Relaxed structures from a DFT study of Ta(CH3CH(CH2)CH3)Br4 adsorbed on Al-terminated Al3Ta(110)

They can include metastable forms and reference structures, such as a clean host or a free molecule. Learned potentials proposed many of the starting structures, and made any amorphous part.

A slab (Al66Br4C4H9Ta19, net moment 0.9 μB), relaxed in rev-vdW-DF2 with the first 48 atoms held:
102
Lattice="10.8783 0 0 -2.7196 12.8247 0 0 0 27.5" pbc="T T F"
Al 1.36 2.138 6
Al 4.079 2.138 6
Al 6.799 2.138 6
Al 9.518 2.138 6
Al -1.36 6.412 6
Al 1.36 6.412 6
Al 4.079 6.412 6
Al 6.799 6.412 6
Al -1.36 10.687 6
Al 1.36 10.687 6
Al 4.079 10.687 6
Al 6.799 10.687 6
Al 0 0 7.36
Ta 2.72 0 7.36
Al 5.439 0 7.36
Ta 8.159 0 7.36
Ta 0 4.275 7.36
Al 2.72 4.275 7.36
Ta 5.439 4.275 7.36
Al 8.159 4.275 7.36
Al 0 8.55 7.36
Ta 2.72 8.55 7.36
Al 5.439 8.55 7.36
Ta 8.159 8.55 7.36
Al 1.36 2.138 8.72
Al 4.079 2.138 8.72
Al 6.799 2.138 8.72
Al 9.518 2.138 8.72
Al -1.36 6.412 8.72
Al 1.36 6.412 8.72
Al 4.079 6.412 8.72
Al 6.799 6.412 8.72
Al -1.36 10.687 8.72
Al 1.36 10.687 8.72
Al 4.079 10.687 8.72
Al 6.799 10.687 8.72
Ta 0 0 10.079
Al 2.72 0 10.079
Ta 5.439 0 10.079
Al 8.159 0 10.079
Al 0 4.275 10.079
Ta 2.72 4.275 10.079
Al 5.439 4.275 10.079
Ta 8.159 4.275 10.079
Ta 0 8.55 10.079
Al 2.72 8.55 10.079
Ta 5.439 8.55 10.079
Al 8.159 8.55 10.079
Al 1.361 2.14 11.418
Al 4.077 2.133 11.417
Al 6.794 2.135 11.415
Al 9.518 2.141 11.418
Al -1.358 6.42 11.392
Al 1.361 6.419 11.448
Al 4.084 6.413 11.412
Al 6.799 6.413 11.407
Al -1.359 10.681 11.393
Al 1.363 10.68 11.438
Al 4.085 10.687 11.412
Al 6.798 10.686 11.407
Ta 8.176 8.551 12.745
Ta 8.154 0.008 12.793
Ta -0.003 4.285 12.78
Ta 5.435 4.272 12.785
Ta 2.754 8.552 12.751
Ta 0 12.809 12.774
Al 2.713 4.282 13.03
Al 8.149 4.285 12.963
Al 5.465 8.549 13.034
Al 0.036 8.55 12.962
Al 2.714 12.815 13.024
Al 8.152 12.818 12.971
Al -1.342 6.403 14.033
Al 4.076 6.437 14.037
Al -1.348 10.697 14.037
Al 4.086 10.665 14.037
Al 1.359 2.133 14.059
Al 4.064 2.127 14.053
Al 6.793 2.145 14.055
Al 9.528 2.147 14.06
Al 6.769 6.424 14.089
Al 6.78 10.673 14.091
Al 1.354 6.41 14.213
Al 1.355 10.687 14.186
Ta -0.839 8.537 15.878
Br 8.091 6.438 16.316
Br 8.187 10.645 16.358
Br 1.055 10.312 16.613
Br 1.027 6.754 16.662
C -1.367 8.447 18.073
H 8.409 8.493 18.076
H -1.124 7.42 18.406
H -0.712 10.43 18.715
H 1.252 8.811 18.99
C -0.855 9.426 19.154
C 0.476 8.963 19.754
H 8.03 9.968 19.875
H 0.337 8.004 20.28
C -1.9 9.572 20.268
H 0.858 9.694 20.483
H 8.769 8.594 20.732
H -1.547 10.253 21.058

A slab (Al66Br4C4H9Ta19, net moment 0.8 μB), relaxed in rev-vdW-DF2 with the first 48 atoms held:
102
Lattice="10.8783 0 0 -2.7196 12.8247 0 0 0 27.5" pbc="T T F"
Al 1.36 2.138 6
Al 4.079 2.138 6
Al 6.799 2.138 6
Al 9.518 2.138 6
Al -1.36 6.412 6
Al 1.36 6.412 6
Al 4.079 6.412 6
Al 6.799 6.412 6
Al -1.36 10.687 6
Al 1.36 10.687 6
Al 4.079 10.687 6
Al 6.799 10.687 6
Al 0 0 7.36
Ta 2.72 0 7.36
Al 5.439 0 7.36
Ta 8.159 0 7.36
Ta 0 4.275 7.36
Al 2.72 4.275 7.36
Ta 5.439 4.275 7.36
Al 8.159 4.275 7.36
Al 0 8.55 7.36
Ta 2.72 8.55 7.36
Al 5.439 8.55 7.36
Ta 8.159 8.55 7.36
Al 1.36 2.138 8.72
Al 4.079 2.138 8.72
Al 6.799 2.138 8.72
Al 9.518 2.138 8.72
Al -1.36 6.412 8.72
Al 1.36 6.412 8.72
Al 4.079 6.412 8.72
Al 6.799 6.412 8.72
Al -1.36 10.687 8.72
Al 1.36 10.687 8.72
Al 4.079 10.687 8.72
Al 6.799 10.687 8.72
Ta 0 0 10.079
Al 2.72 0 10.079
Ta 5.439 0 10.079
Al 8.159 0 10.079
Al 0 4.275 10.079
Ta 2.72 4.275 10.079
Al 5.439 4.275 10.079
Ta 8.159 4.275 10.079
Ta 0 8.55 10.079
Al 2.72 8.55 10.079
Ta 5.439 8.55 10.079
Al 8.159 8.55 10.079
Al 1.362 2.13 11.419
Al 4.076 2.13 11.431
Al 6.797 2.143 11.391
Al 9.521 2.141 11.388
Al -1.361 6.417 11.414
Al 1.359 6.412 11.417
Al 4.08 6.408 11.414
Al 6.799 6.412 11.413
Al -1.357 10.695 11.428
Al 1.357 10.695 11.424
Al 4.076 10.683 11.388
Al 6.8 10.682 11.389
Ta 8.158 -0.001 12.774
Ta -0.005 4.261 12.774
Ta 5.446 4.258 12.768
Ta 2.724 8.562 12.773
Ta 8.153 8.57 12.77
Ta 2.72 0.001 12.895
Al 5.452 0 12.976
Al 10.864 0 12.974
Al 2.721 4.261 13.03
Al 8.159 4.304 12.99
Al 5.439 8.521 12.99
Al 0 8.564 13.033
Al 6.824 2.155 14.011
Al 9.488 2.153 14.007
Al 4.106 10.671 14.007
Al 6.771 10.671 14.01
Al 1.329 2.157 14.114
Al 4.111 2.165 14.14
Al -1.356 6.416 14.057
Al 1.359 6.413 14.062
Al 4.076 6.409 14.056
Al 6.799 6.413 14.05
Al -1.394 10.664 14.134
Al 1.387 10.668 14.12
Ta 2.691 0.01 15.974
Br 0.813 1.797 16.532
Br 1.878 11.022 16.524
Br 4.392 1.989 16.595
Br -1.805 10.944 16.582
C 0.162 12.729 18.296
H 3.963 0.065 18.443
H -0.015 11.674 18.57
H 0.105 0.179 18.706
H 2.056 1.817 18.926
C 2.135 0.784 19.313
C 0.725 0.263 19.609
H -1.936 12.084 20.063
H 0.2 0.921 20.318
H 3.931 1.3 20.452
C 2.935 0.865 20.622
H 0.356 12.685 21.053
H 2.414 1.484 21.369

A slab (Al66Br4C4H9Ta19, net moment 0.6 μB), relaxed in rev-vdW-DF2 with the first 48 atoms held:
102
Lattice="10.8783 0 0 -2.7196 12.8247 0 0 0 27.5" pbc="T T F"
Al 1.36 2.138 6
Al 4.079 2.138 6
Al 6.799 2.138 6
Al 9.518 2.138 6
Al -1.36 6.412 6
Al 1.36 6.412 6
Al 4.079 6.412 6
Al 6.799 6.412 6
Al -1.36 10.687 6
Al 1.36 10.687 6
Al 4.079 10.687 6
Al 6.799 10.687 6
Al 0 0 7.36
Ta 2.72 0 7.36
Al 5.439 0 7.36
Ta 8.159 0 7.36
Ta 0 4.275 7.36
Al 2.72 4.275 7.36
Ta 5.439 4.275 7.36
Al 8.159 4.275 7.36
Al 0 8.55 7.36
Ta 2.72 8.55 7.36
Al 5.439 8.55 7.36
Ta 8.159 8.55 7.36
Al 1.36 2.138 8.72
Al 4.079 2.138 8.72
Al 6.799 2.138 8.72
Al 9.518 2.138 8.72
Al -1.36 6.412 8.72
Al 1.36 6.412 8.72
Al 4.079 6.412 8.72
Al 6.799 6.412 8.72
Al -1.36 10.687 8.72
Al 1.36 10.687 8.72
Al 4.079 10.687 8.72
Al 6.799 10.687 8.72
Ta 0 0 10.079
Al 2.72 0 10.079
Ta 5.439 0 10.079
Al 8.159 0 10.079
Al 0 4.275 10.079
Ta 2.72 4.275 10.079
Al 5.439 4.275 10.079
Ta 8.159 4.275 10.079
Ta 0 8.55 10.079
Al 2.72 8.55 10.079
Ta 5.439 8.55 10.079
Al 8.159 8.55 10.079
Al 1.356 2.142 11.43
Al 4.079 2.131 11.394
Al 6.803 2.135 11.388
Al 9.521 2.148 11.422
Al 1.359 6.401 11.412
Al 4.076 6.415 11.385
Al 6.803 6.418 11.384
Al -1.362 10.686 11.417
Al 1.358 10.683 11.415
Al 4.08 10.689 11.417
Al 6.798 10.691 11.42
Al -1.352 6.408 11.457
Ta 2.726 0.005 12.775
Ta 8.157 0.031 12.783
Ta 5.435 4.278 12.761
Ta 2.718 8.525 12.766
Ta 8.154 8.53 12.781
Ta 0.003 4.278 12.898
Al 2.735 4.263 12.94
Al 8.137 4.272 12.944
Al 0 0.029 13.034
Al -0.007 8.532 13.013
Al 5.436 8.576 13.006
Al 2.723 12.797 12.995
Al 4.102 2.122 14.017
Al 6.765 2.137 14.017
Al 4.104 6.419 14.012
Al 6.769 6.423 14
Al 1.394 2.11 14.141
Al 9.475 2.161 14.12
Al 1.391 6.438 14.091
Al -1.363 10.691 14.059
Al 1.365 10.682 14.057
Al 4.08 10.686 14.06
Al 6.796 10.694 14.061
Al 9.478 6.425 14.256
Ta -0.054 4.516 15.838
H -1.297 7.581 15.937
H 6.976 5.535 16.226
H 6.824 7.348 16.315
Br 8.702 3.018 16.434
Br 2.276 5.779 16.408
C -1.23 6.567 16.419
Br 1.393 2.253 16.543
C 7.089 6.429 16.872
H -0.291 6.725 16.985
C 8.495 6.515 17.455
H 6.336 6.319 17.67
H 8.486 8.67 17.817
H 8.65 5.614 18.067
C 8.608 7.73 18.384
Br 0.046 4.494 18.532
H -1.29 7.753 18.881
H 7.832 7.703 19.165

A slab (Al66Br4C4H9Ta19, net moment 0.8 μB), relaxed in rev-vdW-DF2 with the first 48 atoms held:
102
Lattice="10.8783 0 0 -2.7196 12.8247 0 0 0 27.5" pbc="T T F"
Al 1.36 2.138 6
Al 4.079 2.138 6
Al 6.799 2.138 6
Al 9.518 2.138 6
Al -1.36 6.412 6
Al 1.36 6.412 6
Al 4.079 6.412 6
Al 6.799 6.412 6
Al -1.36 10.687 6
Al 1.36 10.687 6
Al 4.079 10.687 6
Al 6.799 10.687 6
Al 0 0 7.36
Ta 2.72 0 7.36
Al 5.439 0 7.36
Ta 8.159 0 7.36
Ta 0 4.275 7.36
Al 2.72 4.275 7.36
Ta 5.439 4.275 7.36
Al 8.159 4.275 7.36
Al 0 8.55 7.36
Ta 2.72 8.55 7.36
Al 5.439 8.55 7.36
Ta 8.159 8.55 7.36
Al 1.36 2.138 8.72
Al 4.079 2.138 8.72
Al 6.799 2.138 8.72
Al 9.518 2.138 8.72
Al -1.36 6.412 8.72
Al 1.36 6.412 8.72
Al 4.079 6.412 8.72
Al 6.799 6.412 8.72
Al -1.36 10.687 8.72
Al 1.36 10.687 8.72
Al 4.079 10.687 8.72
Al 6.799 10.687 8.72
Ta 0 0 10.079
Al 2.72 0 10.079
Ta 5.439 0 10.079
Al 8.159 0 10.079
Al 0 4.275 10.079
Ta 2.72 4.275 10.079
Al 5.439 4.275 10.079
Ta 8.159 4.275 10.079
Ta 0 8.55 10.079
Al 2.72 8.55 10.079
Ta 5.439 8.55 10.079
Al 8.159 8.55 10.079
Al 1.36 2.133 11.415
Al 4.079 2.137 11.413
Al 6.799 2.142 11.414
Al 9.518 2.137 11.416
Al 1.358 6.407 11.39
Al 4.081 6.408 11.386
Al 6.801 6.421 11.425
Al 9.514 6.42 11.427
Al -1.362 10.679 11.422
Al 1.358 10.692 11.387
Al 4.082 10.692 11.391
Al 6.803 10.681 11.429
Ta 0.004 4.288 12.777
Ta 5.434 4.295 12.768
Ta 2.72 8.549 12.774
Ta 0.005 12.804 12.769
Ta 5.435 12.813 12.775
Ta 8.158 8.551 12.894
Al 5.439 0.029 12.991
Al 2.72 4.244 12.991
Al 8.158 4.289 13.033
Al 0.014 8.548 12.969
Al 5.425 8.552 12.972
Al 8.158 12.811 13.03
Al 1.388 6.396 14.01
Al 4.053 6.396 14.006
Al 1.389 10.702 14.007
Al 4.053 10.704 14.011
Al 1.358 2.134 14.058
Al 4.079 2.137 14.051
Al 6.8 2.142 14.056
Al 9.518 2.138 14.061
Al -1.331 6.388 14.134
Al 6.77 6.394 14.121
Al -1.329 10.705 14.117
Al 6.768 10.715 14.14
Ta 8.175 8.553 15.965
Br 6.22 6.794 16.516
Br -0.806 10.315 16.532
Br -0.89 6.682 16.576
Br 6.457 10.506 16.591
C 8.056 8.379 18.291
H 8.089 7.289 18.442
H 7.027 8.681 18.561
H -2.331 11.104 18.778
H -0.831 9.033 18.879
C -1.854 9.019 19.3
C 8.625 10.454 19.66
H 7.643 10.454 20.16
H -1.438 7.149 20.358
H -1.525 10.906 20.351
C 9.091 8.169 20.578
H 8.095 8.091 21.043
H -1.102 8.614 21.317

A slab (Al66Br4C4H9Ta19, net moment 0.9 μB), relaxed in rev-vdW-DF2 with the first 48 atoms held:
102
Lattice="10.8783 0 0 -2.7196 12.8247 0 0 0 27.5" pbc="T T F"
Al 1.36 2.138 6
Al 4.079 2.138 6
Al 6.799 2.138 6
Al 9.518 2.138 6
Al -1.36 6.412 6
Al 1.36 6.412 6
Al 4.079 6.412 6
Al 6.799 6.412 6
Al -1.36 10.687 6
Al 1.36 10.687 6
Al 4.079 10.687 6
Al 6.799 10.687 6
Al 0 0 7.36
Ta 2.72 0 7.36
Al 5.439 0 7.36
Ta 8.159 0 7.36
Ta 0 4.275 7.36
Al 2.72 4.275 7.36
Ta 5.439 4.275 7.36
Al 8.159 4.275 7.36
Al 0 8.55 7.36
Ta 2.72 8.55 7.36
Al 5.439 8.55 7.36
Ta 8.159 8.55 7.36
Al 1.36 2.138 8.72
Al 4.079 2.138 8.72
Al 6.799 2.138 8.72
Al 9.518 2.138 8.72
Al -1.36 6.412 8.72
Al 1.36 6.412 8.72
Al 4.079 6.412 8.72
Al 6.799 6.412 8.72
Al -1.36 10.687 8.72
Al 1.36 10.687 8.72
Al 4.079 10.687 8.72
Al 6.799 10.687 8.72
Ta 0 0 10.079
Al 2.72 0 10.079
Ta 5.439 0 10.079
Al 8.159 0 10.079
Al 0 4.275 10.079
Ta 2.72 4.275 10.079
Al 5.439 4.275 10.079
Ta 8.159 4.275 10.079
Ta 0 8.55 10.079
Al 2.72 8.55 10.079
Ta 5.439 8.55 10.079
Al 8.159 8.55 10.079
Al 1.361 2.14 11.418
Al 4.077 2.133 11.417
Al 6.794 2.135 11.415
Al 9.518 2.141 11.418
Al -1.358 6.42 11.392
Al 1.361 6.419 11.448
Al 4.085 6.413 11.412
Al 6.799 6.413 11.407
Al -1.359 10.681 11.393
Al 1.363 10.68 11.438
Al 4.085 10.686 11.412
Al 6.799 10.686 11.407
Ta 8.177 8.551 12.744
Ta 8.154 0.008 12.793
Ta -0.003 4.284 12.78
Ta 5.435 4.272 12.785
Ta 2.754 8.552 12.751
Ta 0 12.809 12.775
Al 2.713 4.282 13.029
Al 8.149 4.284 12.963
Al 5.465 8.549 13.034
Al 0.036 8.55 12.962
Al 2.714 12.815 13.025
Al 8.152 12.817 12.972
Al -1.342 6.403 14.032
Al 4.076 6.436 14.037
Al -1.348 10.696 14.038
Al 4.086 10.664 14.037
Al 1.36 2.132 14.059
Al 4.064 2.127 14.053
Al 6.793 2.145 14.054
Al 9.529 2.146 14.06
Al 6.768 6.424 14.089
Al 6.781 10.672 14.09
Al 1.354 6.41 14.213
Al 1.355 10.686 14.187
Ta -0.837 8.533 15.878
Br 8.083 6.444 16.317
Br 8.196 10.643 16.36
Br 1.059 10.306 16.613
Br 1.028 6.747 16.662
C -1.359 8.436 18.074
H 8.416 8.498 18.081
H -1.129 7.404 18.4
H -0.695 10.411 18.728
H 1.27 8.785 18.971
C -0.833 9.403 19.16
C 0.502 8.932 19.743
H 8.059 9.943 19.904
H 0.367 7.971 20.265
C -1.869 9.539 20.285
H 0.892 9.658 20.473
H 8.8 8.557 20.739
H -1.506 10.21 21.079
